Relaxed point defects in Bi7Ta3O18 (C2/m)

Each is one defect in a periodic cell, named by the atoms that it adds and removes. Nearby atoms may have rearranged, and its site needn't be the most stable one. Unless it was free, the lattice is the bulk crystal's, which may come from another functional.

Mo in place of one Ta atom (Bi28MoO72Ta11, charge -3, atomic moments summing to 2 μB), loosely relaxed in r2SCAN:
112
Lattice="0.4301 -7.6121 -6.6462 0.4301 7.6121 -6.6462 16.145 -3.8061 0.0061" pbc="T T T"
O 10.909 -2.247 -12.912
Bi 2.45 0.025 -12.254
O 4.551 -0.031 -12.269
Bi 12.218 -3.797 -12.063
O 8.655 -1.536 -11.395
O 3.073 -2.219 -11.185
Bi 5.342 -1.93 -11.105
O 12.944 -1.607 -10.909
Ta 14.995 -5.727 -10.692
Ta 15.04 -1.912 -10.673
O 14.559 -3.827 -10.348
Bi 8.8 -3.811 -10.179
O 6.53 -3.826 -10.109
O 16.773 -5.552 -9.963
O 11.251 -3.825 -10.016
O 16.724 -2.103 -9.954
O 6.148 -0.027 -9.952
Bi 8.645 -0.002 -9.787
O 10.9 0.019 -9.793
O 2.85 -0.064 -9.604
Ta 2.436 -1.898 -9.24
Mo 2.471 1.918 -9.248
O 4.435 -5.396 -8.988
O 4.459 -2.23 -8.995
O 4.567 2.186 -8.997
Bi 11.982 -5.714 -8.836
O 2.143 -3.82 -8.776
Bi 11.992 -1.907 -8.847
Bi 12.015 1.906 -8.84
O 14.373 -6.012 -8.716
O 14.338 -1.614 -8.716
O 14.379 1.596 -8.721
O 2.167 3.873 -8.734
O 8.973 -5.352 -8.579
O 8.93 -2.263 -8.573
O 8.892 2.268 -8.577
Bi 5.738 -3.791 -7.925
Bi 5.222 0.022 -7.906
Bi 5.739 3.789 -7.932
O 12.873 -3.813 -7.663
Bi 14.965 -3.812 -7.607
O 2.086 -6.098 -7.34
O 2.135 -1.533 -7.343
O 2.083 6.142 -7.336
Bi 14.805 -7.638 -7.194
O 6.64 -6.054 -7.161
Bi 14.801 0.002 -7.205
O 2.074 1.625 -7.205
O 12.707 -7.625 -7.132
O 6.608 -1.556 -7.132
O 12.701 0.005 -7.132
O 6.6 1.55 -7.095
O 9.027 -7.611 -6.975
O 9.007 0.003 -6.968
Ta 8.531 -5.712 -6.671
Ta 8.507 -1.898 -6.667
Ta 8.521 1.906 -6.662
O 8.053 -3.806 -6.368
O 8.059 3.811 -6.35
O 10.465 -5.36 -6.229
O 4.272 -3.778 -6.181
O 10.447 -2.239 -6.208
O 10.453 2.245 -6.232
Bi 2.139 3.703 -6.17
O 4.249 3.777 -6.198
Bi 2.183 -3.778 -6.067
O 14.865 -9.885 -5.937
O 14.867 -5.319 -5.919
O 14.856 -2.294 -5.923
O 14.843 2.27 -5.922
Bi 1.993 0.047 -5.712
O 4.103 0.009 -5.618
Bi 11.27 -7.633 -5.362
Bi 11.775 -3.806 -5.416
Bi 11.256 -0.005 -5.375
O 8.17 -6.08 -4.762
O 8.147 -1.532 -4.755
O 8.165 1.539 -4.749
O 2.681 -5.446 -4.619
O 14.829 -7.605 -4.471
O 2.637 -2.241 -4.516
O 14.841 -0.014 -4.479
O 2.611 2.208 -4.535
Bi 4.983 -5.719 -4.443
Bi 4.925 -1.884 -4.432
Bi 4.932 1.901 -4.431
O 12.552 -6.013 -4.267
O 12.553 -1.591 -4.259
O 12.545 1.573 -4.259
Ta 14.584 -5.718 -4.058
Ta 14.569 -1.91 -4.059
O 14.131 -3.806 -3.691
O 6.095 -3.784 -3.485
Bi 8.361 -3.8 -3.542
O 10.821 -3.805 -3.36
O 16.349 -5.488 -3.317
O 16.348 -2.108 -3.318
O 5.714 0.019 -3.295
O 10.463 -0.011 -3.16
Bi 8.209 0.003 -3.14
O 2.449 0.019 -2.911
Ta 1.971 -1.909 -2.516
Ta 1.979 1.9 -2.545
O 4.036 -2.165 -2.328
Bi 11.565 -1.911 -2.184
O 13.954 -1.61 -2.069
O 8.485 -2.264 -1.935
Bi 4.805 0.001 -1.234
O 12.461 -3.799 -1.012
Bi 14.556 -3.799 -0.927
O 6.194 -1.521 -0.442
Ta 8.091 -1.897 -0.022

Mo in place of one Ta atom (Bi28MoO72Ta11, charge -2, atomic moments summing to 2.7 μB), loosely relaxed in r2SCAN:
112
Lattice="0.4301 -7.6121 -6.6462 0.4301 7.6121 -6.6462 16.145 -3.8061 0.0061" pbc="T T T"
O 10.905 -2.245 -12.88
Bi 2.446 0.014 -12.237
O 4.551 -0.028 -12.238
Bi 12.232 -3.796 -12.084
O 8.634 -1.532 -11.395
O 3.076 -2.214 -11.18
Bi 5.34 -1.923 -11.086
O 12.945 -1.611 -10.912
Ta 14.999 -5.722 -10.71
Ta 15.043 -1.909 -10.691
O 14.568 -3.825 -10.355
Bi 8.789 -3.81 -10.173
O 6.55 -3.829 -10.081
O 16.771 -5.554 -9.973
O 11.292 -3.822 -10.027
O 16.722 -2.098 -9.961
O 6.122 -0.034 -9.941
Bi 8.643 -0.002 -9.787
O 10.89 0.016 -9.812
O 2.84 -0.067 -9.6
Ta 2.431 -1.901 -9.231
Mo 2.466 1.916 -9.237
O 4.43 -5.401 -8.985
O 4.454 -2.235 -8.99
O 4.563 2.18 -8.991
Bi 11.987 -5.698 -8.859
Bi 11.995 -1.917 -8.878
Bi 12.018 1.923 -8.872
O 2.128 -3.821 -8.774
O 14.374 -6.015 -8.727
O 14.339 -1.605 -8.728
O 14.377 1.593 -8.735
O 2.155 3.871 -8.725
O 8.983 -5.347 -8.573
O 8.941 -2.265 -8.564
O 8.906 2.271 -8.569
Bi 5.733 -3.792 -7.909
Bi 5.212 0.021 -7.889
Bi 5.728 3.785 -7.917
O 12.878 -3.814 -7.713
Bi 14.97 -3.805 -7.629
O 2.084 -6.1 -7.331
O 2.135 -1.528 -7.339
O 2.083 6.149 -7.332
Bi 14.79 -7.63 -7.218
O 6.646 -6.061 -7.168
Bi 14.794 0.007 -7.227
O 2.074 1.62 -7.193
O 12.719 -7.621 -7.108
O 6.61 -1.554 -7.145
O 12.722 0.006 -7.108
O 6.606 1.544 -7.101
O 9.047 -7.611 -6.963
O 9.022 0.002 -6.954
Ta 8.53 -5.711 -6.667
Ta 8.505 -1.897 -6.661
Ta 8.519 1.906 -6.659
O 8.042 -3.807 -6.364
O 8.052 3.812 -6.35
O 10.464 -5.356 -6.214
O 4.267 -3.785 -6.181
O 10.435 -2.24 -6.175
O 10.451 2.245 -6.209
O 4.242 3.772 -6.197
Bi 2.144 3.69 -6.149
O 14.854 -9.89 -5.951
Bi 2.193 -3.788 -6.041
O 14.863 -5.315 -5.937
O 14.843 -2.297 -5.937
O 14.832 2.275 -5.938
Bi 1.995 0.038 -5.696
O 4.107 0.005 -5.586
Bi 11.269 -7.63 -5.375
Bi 11.789 -3.805 -5.439
Bi 11.258 0 -5.38
O 8.164 -6.083 -4.758
O 8.118 -1.53 -4.751
O 8.154 1.538 -4.744
O 2.681 -5.449 -4.606
O 14.826 -7.603 -4.489
O 2.64 -2.242 -4.508
O 14.839 -0.012 -4.496
O 2.614 2.205 -4.527
Bi 4.979 -5.726 -4.427
Bi 4.929 -1.879 -4.414
Bi 4.93 1.89 -4.413
O 12.552 -5.999 -4.269
O 12.556 -1.595 -4.258
O 12.545 1.583 -4.258
Ta 14.589 -5.713 -4.077
Ta 14.574 -1.907 -4.073
O 14.141 -3.804 -3.702
O 6.118 -3.785 -3.457
Bi 8.354 -3.798 -3.536
O 10.867 -3.801 -3.372
O 16.347 -5.494 -3.324
O 16.346 -2.106 -3.321
O 5.69 0.014 -3.284
O 10.45 -0.009 -3.185
Bi 8.206 0.003 -3.138
O 2.438 0.018 -2.909
Ta 1.967 -1.914 -2.507
Ta 1.976 1.897 -2.532
O 4.031 -2.164 -2.32
Bi 11.564 -1.919 -2.212
O 13.955 -1.605 -2.08
O 8.521 -2.267 -1.927
Bi 4.797 0 -1.222
O 12.463 -3.8 -1.062
Bi 14.559 -3.79 -0.95
O 6.208 -1.518 -0.472
Ta 8.092 -1.896 -0.02

Mo in place of one Ta atom (Bi28MoO72Ta11, atomic moments summing to 0.9 μB), loosely relaxed in r2SCAN:
112
Lattice="0.4301 -7.6121 -6.6462 0.4301 7.6121 -6.6462 16.145 -3.8061 0.0061" pbc="T T T"
Ta 8.858 -1.914 -13.222
O 10.676 -2.243 -12.589
Bi 2.502 -0.06 -12.268
O 4.6 0.009 -12.276
Bi 12.161 -3.819 -12.065
O 2.945 -2.205 -11.25
O 8.206 -1.549 -11.279
Bi 5.865 -1.793 -11.236
O 13.03 -1.598 -10.958
Ta 15.076 -5.696 -10.753
Ta 15.087 -1.897 -10.776
O 14.604 -3.797 -10.438
O 6.565 -3.793 -10.174
Bi 8.764 -3.844 -10.114
O 0.687 1.705 -10.063
O 11.372 -3.815 -9.991
O 16.772 -5.505 -9.93
O 6.248 0.017 -9.894
O 10.924 -0.019 -9.883
O 2.863 -0.034 -9.689
Bi 8.649 0.045 -9.678
Ta 2.501 -1.918 -9.243
Mo 2.443 1.882 -9.218
O 4.45 -5.409 -9.025
O 4.445 -2.238 -8.994
O 4.45 2.193 -9.007
Bi 12.11 -5.695 -8.872
O 2.129 -3.827 -8.879
Bi 12.137 -1.895 -8.915
Bi 12.111 1.92 -8.873
O 2.147 3.791 -8.924
O 14.39 -6.005 -8.777
O 14.439 -1.599 -8.789
O 14.395 1.61 -8.78
O 8.704 -5.36 -8.482
O 8.72 2.25 -8.482
O 8.678 -2.308 -8.432
Bi 5.687 -3.787 -7.967
Bi 5.662 3.833 -7.979
Bi 5.158 0.013 -7.9
O 12.963 -3.813 -7.718
Bi 15.06 -3.814 -7.641
O 2.143 1.43 -7.539
O 2.156 -6.143 -7.406
O 2.169 -1.539 -7.379
O 2.151 6.068 -7.379
Bi 14.855 -7.617 -7.251
Bi 14.861 0.009 -7.248
O 12.789 -7.621 -7.131
O 12.794 -0.003 -7.135
O 6.484 -6.097 -6.921
O 6.416 -1.579 -6.901
O 6.49 1.506 -6.932
O 8.897 -7.63 -6.837
O 8.901 -0.017 -6.833
Ta 8.401 -5.705 -6.555
Ta 8.427 -1.914 -6.575
Ta 8.4 1.909 -6.559
O 4.309 -3.873 -6.184
O 7.946 -3.823 -6.207
O 4.304 3.771 -6.18
O 7.942 3.788 -6.214
O 10.353 -5.375 -6.149
Bi 2.23 -3.83 -6.071
O 10.355 2.235 -6.144
O 14.936 -9.863 -6.004
O 14.974 -5.33 -5.978
O 14.939 -2.261 -6.001
O 14.964 2.277 -5.978
Bi 2.223 3.847 -6.035
O 10.243 -2.239 -5.94
O 4.161 0.009 -5.624
Bi 2.076 -0.185 -5.547
Bi 11.289 -7.586 -5.388
Bi 11.726 -3.82 -5.419
Bi 11.282 0.037 -5.395
O 8.095 -6.042 -4.612
O 2.658 -5.417 -4.565
O 2.501 -2.202 -4.613
Bi 5.446 -1.786 -4.588
O 7.773 -1.542 -4.632
O 8.095 1.574 -4.614
O 2.648 2.214 -4.583
O 14.879 -7.593 -4.533
Bi 4.977 -5.679 -4.508
O 14.881 0.005 -4.538
Bi 4.968 1.943 -4.514
O 12.576 -5.98 -4.323
O 12.596 -1.594 -4.311
O 12.578 1.631 -4.319
Ta 14.644 -5.693 -4.112
Ta 14.629 -1.902 -4.142
O 14.142 -3.794 -3.804
O 6.131 -3.791 -3.526
Bi 8.333 -3.846 -3.466
O 0.229 1.668 -3.374
O 16.345 -5.455 -3.296
O 10.934 -3.814 -3.347
O 5.819 0.031 -3.256
O 10.492 -0.014 -3.244
O 2.445 -0.019 -3.026
Bi 8.216 0.053 -3.03
Ta 2.05 -1.959 -2.582
Ta 2.007 1.899 -2.586
O 4.019 -2.203 -2.349
Bi 11.697 -1.895 -2.267
O 13.994 -1.6 -2.139
O 8.251 -2.307 -1.787
Bi 4.732 0 -1.248
O 12.522 -3.81 -1.072
Bi 14.62 -3.805 -0.989
O 5.988 -1.574 -0.255

Mo in place of one Ta atom (Bi28MoO72Ta11, charge +1), loosely relaxed in r2SCAN:
112
Lattice="0.4301 -7.6121 -6.6462 0.4301 7.6121 -6.6462 16.145 -3.8061 0.0061" pbc="T T T"
Ta 8.861 -1.917 -13.225
O 10.67 -2.242 -12.582
Bi 2.505 -0.043 -12.291
O 4.605 0.023 -12.283
Bi 12.15 -3.827 -12.064
O 2.958 -2.174 -11.251
O 8.188 -1.543 -11.296
Bi 5.852 -1.795 -11.216
O 13.057 -1.589 -10.961
Ta 15.084 -5.693 -10.756
Ta 15.059 -1.893 -10.785
O 14.622 -3.787 -10.427
O 6.562 -3.787 -10.175
Bi 8.76 -3.845 -10.113
O 11.375 -3.805 -9.982
O 0.732 1.682 -10.037
O 0.646 -1.662 -9.943
O 6.24 0.034 -9.892
O 10.928 -0.021 -9.891
O 2.86 0.034 -9.676
Bi 8.645 0.046 -9.686
Ta 2.495 -1.917 -9.248
Mo 2.433 1.905 -9.243
O 4.456 -5.418 -9.026
O 4.447 -2.214 -9.011
O 4.353 2.201 -9.028
O 2.138 3.736 -8.986
Bi 12.119 -5.69 -8.877
O 2.141 -3.808 -8.896
Bi 12.145 -1.899 -8.908
Bi 12.101 1.912 -8.873
O 14.403 -5.997 -8.772
O 14.464 -1.599 -8.784
O 14.382 1.613 -8.771
O 8.673 -5.359 -8.482
O 8.737 2.243 -8.483
O 8.667 -2.306 -8.439
Bi 5.692 -3.785 -7.971
Bi 5.684 3.853 -7.952
Bi 5.173 -0.003 -7.889
O 12.964 -3.803 -7.711
Bi 15.06 -3.813 -7.628
O 2.11 1.469 -7.556
O 2.169 -6.148 -7.427
O 2.18 -1.5 -7.402
O 2.163 6.055 -7.397
Bi 14.864 -7.61 -7.258
Bi 14.86 0.009 -7.249
O 12.797 -7.613 -7.127
O 12.793 -0.013 -7.133
O 6.484 1.517 -6.953
O 6.456 -6.092 -6.895
O 6.412 -1.575 -6.907
O 8.876 -7.627 -6.843
O 8.898 -0.019 -6.834
Ta 8.404 -5.701 -6.552
Ta 8.435 -1.916 -6.579
Ta 8.399 1.903 -6.561
O 4.312 -3.869 -6.18
O 7.931 -3.821 -6.218
O 4.314 3.773 -6.168
O 7.93 3.787 -6.236
O 10.341 -5.378 -6.138
Bi 2.225 -3.829 -6.077
O 10.345 2.234 -6.123
O 14.946 -9.871 -5.99
O 14.982 -5.334 -5.964
O 14.936 -2.255 -5.993
O 10.251 -2.246 -5.959
O 14.966 2.281 -5.972
Bi 2.235 3.857 -6.011
Bi 2.078 -0.178 -5.569
O 4.163 0.008 -5.626
Bi 11.286 -7.578 -5.392
Bi 11.728 -3.817 -5.414
Bi 11.285 0.034 -5.389
O 8.07 -6.038 -4.616
O 2.647 -5.426 -4.609
O 2.473 -2.195 -4.633
Bi 5.466 -1.798 -4.593
O 7.776 -1.546 -4.64
O 8.06 1.576 -4.621
O 2.657 2.219 -4.583
O 14.919 -7.605 -4.509
Bi 4.996 -5.675 -4.549
O 14.894 0.011 -4.512
Bi 4.992 1.933 -4.512
O 12.587 -5.995 -4.322
O 12.598 -1.601 -4.312
O 12.592 1.638 -4.32
Ta 14.641 -5.697 -4.104
Ta 14.629 -1.899 -4.135
O 14.161 -3.798 -3.793
O 6.135 -3.794 -3.511
Bi 8.341 -3.848 -3.458
O 0.234 1.676 -3.368
O 16.336 -5.487 -3.256
O 10.943 -3.818 -3.346
O 5.819 0.013 -3.25
O 10.499 -0.001 -3.242
O 2.436 -0.024 -3.04
Bi 8.222 0.049 -3.037
Ta 2.061 -1.915 -2.601
Ta 2.01 1.913 -2.599
O 3.981 -2.267 -2.369
Bi 11.693 -1.9 -2.263
O 13.989 -1.602 -2.134
O 8.273 -2.301 -1.792
Bi 4.745 0.012 -1.238
O 12.513 -3.807 -1.059
Bi 14.612 -3.813 -0.998
O 5.977 -1.614 -0.297

Ru in place of one Ta atom (Bi28O72RuTa11, charge -3), loosely relaxed in r2SCAN:
112
Lattice="0.4301 -7.6121 -6.6462 0.4301 7.6121 -6.6462 16.145 -3.8061 0.0061" pbc="T T T"
O 10.955 -2.247 -12.951
Bi 2.431 0.019 -12.153
O 4.545 -0.034 -12.247
Bi 12.253 -3.795 -12.084
O 8.727 -1.523 -11.417
O 3.081 -2.206 -11.188
Bi 5.312 -1.92 -11.099
O 12.929 -1.619 -10.901
Ta 14.971 -5.733 -10.673
Ta 15.075 -1.909 -10.632
O 14.575 -3.832 -10.329
Bi 8.801 -3.807 -10.193
O 6.558 -3.836 -10.063
O 16.757 -5.577 -9.983
O 11.272 -3.822 -10.031
O 6.116 -0.041 -9.956
O 16.737 -2.077 -9.919
Bi 8.658 -0.001 -9.797
O 10.892 0.026 -9.769
O 2.812 -0.067 -9.663
Ru 2.495 1.909 -9.252
Ta 2.423 -1.884 -9.24
O 4.425 -5.395 -8.978
O 4.457 -2.227 -8.991
O 4.579 2.161 -8.99
Bi 11.983 -1.919 -8.86
Bi 11.916 -5.691 -8.835
O 2.132 -3.816 -8.775
Bi 12.011 1.923 -8.846
O 14.367 -6.029 -8.707
O 14.323 -1.604 -8.705
O 14.367 1.575 -8.717
O 2.206 3.856 -8.726
O 9.088 -5.35 -8.605
O 8.97 -2.252 -8.593
O 8.895 2.27 -8.602
Bi 5.72 -3.786 -7.922
Bi 5.187 0.054 -7.921
Bi 5.71 3.778 -7.937
O 12.864 -3.816 -7.7
Bi 14.959 -3.813 -7.607
O 2.129 -1.492 -7.36
O 2.066 -6.069 -7.309
O 6.709 -6.053 -7.255
O 2.055 6.128 -7.311
Bi 14.783 -7.64 -7.186
O 6.633 -1.539 -7.171
Bi 14.776 0.011 -7.188
O 2.017 1.637 -7.197
O 12.709 -7.638 -7.083
O 12.703 0 -7.082
O 6.618 1.543 -7.096
O 9.081 -7.61 -7.005
O 9.035 0.008 -6.993
Ta 8.566 -5.713 -6.697
Ta 8.509 -1.891 -6.688
Ta 8.537 1.91 -6.681
O 8.073 -3.806 -6.397
O 8.082 3.818 -6.361
O 10.508 -5.35 -6.261
O 10.48 2.253 -6.272
O 4.242 -3.799 -6.179
O 10.458 -2.235 -6.205
Bi 2.115 3.672 -6.233
O 4.227 3.752 -6.215
Bi 2.166 -3.821 -6.009
O 14.866 -9.891 -5.923
O 14.844 -5.319 -5.918
O 14.817 -2.308 -5.914
O 14.786 2.258 -5.923
Bi 1.965 0.07 -5.731
O 4.089 0.018 -5.601
Bi 11.278 -7.645 -5.35
Bi 11.802 -3.8 -5.433
Bi 11.252 -0.009 -5.359
O 8.227 -6.093 -4.797
O 8.166 -1.519 -4.774
O 8.228 1.536 -4.762
O 2.688 -5.464 -4.59
O 14.821 -7.602 -4.472
O 2.642 -2.25 -4.49
O 14.811 -0.022 -4.488
O 2.596 2.2 -4.528
Bi 4.962 -5.722 -4.432
Bi 4.888 -1.871 -4.422
Bi 4.881 1.9 -4.431
O 12.54 -6.002 -4.254
O 12.537 -1.594 -4.237
O 12.514 1.582 -4.235
Ta 14.58 -5.719 -4.052
Ta 14.555 -1.914 -4.046
O 14.123 -3.809 -3.68
Bi 8.356 -3.795 -3.56
O 6.113 -3.775 -3.471
O 10.844 -3.806 -3.363
O 16.337 -5.501 -3.306
O 16.333 -2.111 -3.306
O 5.67 0.02 -3.308
Bi 8.207 0.007 -3.15
O 10.437 -0.018 -3.15
O 2.445 0.022 -2.864
Ta 1.954 -1.931 -2.478
Ta 1.959 1.898 -2.515
O 4.048 -2.14 -2.301
Bi 11.533 -1.93 -2.176
O 13.95 -1.606 -2.056
O 8.544 -2.265 -1.959
Bi 4.803 0.007 -1.246
O 12.466 -3.795 -1.041
Bi 14.564 -3.784 -0.899
O 6.245 -1.495 -0.482
Ta 8.114 -1.892 -0.047

Ru in place of one Ta atom (Bi28O72RuTa11, charge -1, atomic moments summing to 1.9 μB), loosely relaxed in r2SCAN:
112
Lattice="0.4301 -7.6121 -6.6462 0.4301 7.6121 -6.6462 16.145 -3.8061 0.0061" pbc="T T T"
O 10.943 -2.298 -13.012
Bi 2.399 0.013 -12.239
O 4.508 -0.018 -12.247
Bi 12.279 -3.787 -12.027
O 8.732 -1.546 -11.454
O 3.064 -2.189 -11.158
Bi 5.295 -1.895 -11.089
O 12.992 -1.609 -10.908
Ta 14.928 -5.735 -10.647
Ta 15.065 -1.913 -10.645
Bi 8.791 -3.758 -10.251
O 14.547 -3.817 -10.276
O 6.529 -3.845 -10.049
O 11.191 -3.781 -10.019
O 0.648 -1.686 -10.003
O 6.074 -0.008 -9.962
O 0.638 1.68 -9.856
Bi 8.669 -0.039 -9.817
O 10.874 0.026 -9.729
O 2.856 -0.014 -9.538
Ta 2.382 -1.875 -9.228
Ru 2.448 1.919 -9.211
O 4.417 -5.396 -8.981
O 4.449 -2.187 -8.964
O 4.403 2.188 -8.961
O 2.129 -3.799 -8.765
Bi 12.048 -1.855 -8.769
O 2.143 3.842 -8.763
O 14.479 -6.011 -8.668
Bi 11.582 -5.586 -8.684
O 9.226 -5.35 -8.657
O 8.904 -2.232 -8.672
O 14.345 -1.579 -8.695
O 14.475 1.611 -8.674
Bi 11.573 2.031 -8.671
O 9.219 2.261 -8.656
Bi 5.717 -3.768 -7.911
Bi 5.245 -0.011 -7.907
Bi 5.712 3.854 -7.902
Bi 14.94 -3.891 -7.593
O 12.84 -3.785 -7.633
O 2.077 -6.068 -7.295
O 6.761 -6.055 -7.337
O 2.083 -1.547 -7.318
O 6.75 1.556 -7.339
O 2.134 1.652 -7.252
O 2.027 6.11 -7.322
Bi 14.779 -7.598 -7.199
Bi 14.779 0.036 -7.202
O 12.694 -7.673 -7.082
O 9.057 -7.63 -7.086
O 6.646 -1.563 -7.143
O 9.055 -0.014 -7.08
O 12.691 -0.043 -7.082
Ta 8.572 -5.72 -6.711
Ta 8.587 -1.893 -6.727
Ta 8.564 1.894 -6.713
O 8.098 3.791 -6.453
O 10.587 -5.379 -6.399
O 8.108 -3.823 -6.45
O 10.583 2.235 -6.399
O 10.501 -2.287 -6.339
O 4.221 -3.823 -6.16
Bi 2.126 3.713 -6.165
O 4.218 3.812 -6.169
Bi 2.15 -3.772 -6.05
O 14.826 -5.354 -5.893
O 14.865 -2.332 -5.869
O 14.798 2.265 -5.889
O 14.905 -9.948 -5.844
Bi 1.982 0.026 -5.721
O 4.083 -0.007 -5.589
Bi 11.828 -3.798 -5.387
Bi 11.337 -7.599 -5.289
Bi 11.316 0.022 -5.303
O 8.337 -6.113 -4.852
O 8.33 1.502 -4.853
O 8.274 -1.548 -4.804
O 2.584 -5.445 -4.545
O 2.622 -2.191 -4.521
O 2.585 2.206 -4.522
O 14.863 -7.622 -4.387
Bi 4.856 -5.713 -4.392
Bi 4.876 -1.875 -4.421
O 14.846 -0.012 -4.401
Bi 4.862 1.911 -4.386
O 12.552 -6.031 -4.288
O 12.547 -1.596 -4.258
O 12.541 1.582 -4.272
Ta 14.508 -5.732 -4.002
Ta 14.567 -1.912 -4.044
O 14.101 -3.813 -3.652
Bi 8.354 -3.757 -3.609
O 6.079 -3.845 -3.407
O 10.749 -3.78 -3.37
O 16.36 -5.457 -3.346
O 16.335 -2.128 -3.262
O 5.647 -0.001 -3.312
Bi 8.237 -0.035 -3.168
O 10.437 0.021 -3.091
O 2.438 0.017 -2.856
Ta 1.915 -1.905 -2.516
Ta 1.95 1.899 -2.507
O 4.013 -2.157 -2.313
Bi 11.605 -1.856 -2.103
O 8.469 -2.232 -2.03
O 13.92 -1.593 -2.046
Bi 4.825 -0.014 -1.248
O 12.411 -3.774 -0.982
Bi 14.515 -3.871 -0.934
O 6.214 -1.569 -0.491
Ta 8.168 -1.895 -0.083

Ru in place of one Ta atom (Bi28O72RuTa11, charge +1, atomic moments summing to 1.9 μB), loosely relaxed in r2SCAN:
112
Lattice="0.4301 -7.6121 -6.6462 0.4301 7.6121 -6.6462 16.145 -3.8061 0.0061" pbc="T T T"
O 10.883 -2.216 -12.913
Bi 2.452 -0.009 -12.294
O 4.548 -0.008 -12.226
Bi 12.204 -3.798 -12.113
O 8.614 -1.595 -11.358
O 3.049 -2.202 -11.19
Bi 5.392 -1.891 -11.038
O 13.01 -1.593 -10.945
Ta 15.022 -1.893 -10.753
Ta 15.024 -5.703 -10.745
O 14.595 -3.799 -10.372
Bi 8.754 -3.745 -10.198
O 6.537 -3.803 -10.099
O 16.788 -5.511 -9.963
O 11.276 -3.783 -10.044
O 0.65 1.706 -9.976
O 6.164 -0.022 -9.889
O 10.897 -0.002 -9.841
Bi 8.678 -0.059 -9.733
O 2.841 -0.005 -9.566
Ta 2.417 -1.911 -9.184
Ta 2.415 1.899 -9.191
O 4.434 -5.405 -8.992
O 4.426 -2.211 -8.991
O 4.441 2.197 -8.991
Bi 12.031 -5.686 -8.885
Bi 12.048 -1.913 -8.898
Bi 12.044 1.911 -8.873
O 14.372 -5.994 -8.753
O 2.127 -3.811 -8.803
O 2.148 3.804 -8.806
O 14.389 -1.603 -8.747
O 14.382 1.614 -8.749
O 8.807 -2.216 -8.566
O 8.802 2.255 -8.572
O 8.882 -5.383 -8.467
Bi 5.74 -3.838 -7.879
Bi 5.716 3.794 -7.893
Bi 5.23 -0.006 -7.821
O 12.891 -3.796 -7.71
Bi 14.987 -3.795 -7.64
Bi 14.796 -7.598 -7.261
O 2.113 -6.097 -7.338
O 2.121 -1.524 -7.334
Bi 14.813 0.007 -7.252
O 2.115 1.513 -7.339
O 2.112 6.086 -7.338
O 12.724 -7.584 -7.135
O 6.604 -6.007 -7.092
O 12.739 0.024 -7.132
O 6.545 -1.586 -7.007
O 8.951 -0.005 -6.965
O 6.554 1.568 -7.012
O 8.937 -7.586 -6.93
Ru 8.498 -5.708 -6.638
Ta 8.483 -1.902 -6.611
Ta 8.5 1.904 -6.64
O 8.061 -3.83 -6.344
O 10.444 2.239 -6.265
O 8.051 3.812 -6.312
O 10.385 -5.407 -6.181
O 4.284 -3.833 -6.155
O 10.42 -2.232 -6.225
O 4.268 3.784 -6.157
O 14.886 -9.892 -5.957
O 14.896 -5.32 -5.953
Bi 2.21 -3.82 -6.027
O 14.894 -2.278 -5.953
O 14.892 2.293 -5.952
Bi 2.193 3.801 -6.037
Bi 2.01 -0.006 -5.647
O 4.108 0 -5.569
Bi 11.265 -7.582 -5.409
Bi 11.742 -3.791 -5.441
Bi 11.287 0.014 -5.398
O 8.103 -6.037 -4.81
O 8.14 -1.532 -4.703
O 8.192 1.552 -4.707
O 14.879 -7.606 -4.489
O 2.636 -5.423 -4.538
O 2.632 -2.208 -4.535
O 14.857 0.003 -4.486
O 2.625 2.194 -4.541
Bi 4.983 -5.733 -4.406
Bi 4.981 -1.893 -4.408
Bi 4.966 1.895 -4.419
O 12.572 -6.011 -4.297
O 12.561 -1.624 -4.314
O 12.565 1.611 -4.298
Ta 14.59 -5.706 -4.105
Ta 14.593 -1.9 -4.099
O 14.158 -3.803 -3.727
O 6.104 -3.809 -3.456
Bi 8.336 -3.833 -3.52
O 10.826 -3.794 -3.379
O 0.216 -1.696 -3.323
O 5.751 -0.01 -3.263
O 0.215 1.698 -3.327
O 10.471 0.005 -3.188
Bi 8.236 0.029 -3.116
O 2.418 -0.002 -2.919
Ta 1.984 -1.905 -2.544
Ta 1.987 1.901 -2.539
O 4.014 -2.184 -2.33
Bi 11.598 -1.911 -2.235
O 13.944 -1.596 -2.109
O 8.429 -2.277 -1.929
Bi 4.83 -0.012 -1.199
O 12.467 -3.805 -1.076
Bi 14.563 -3.8 -0.996
O 6.15 -1.571 -0.411
Ta 8.086 -1.902 -0.024
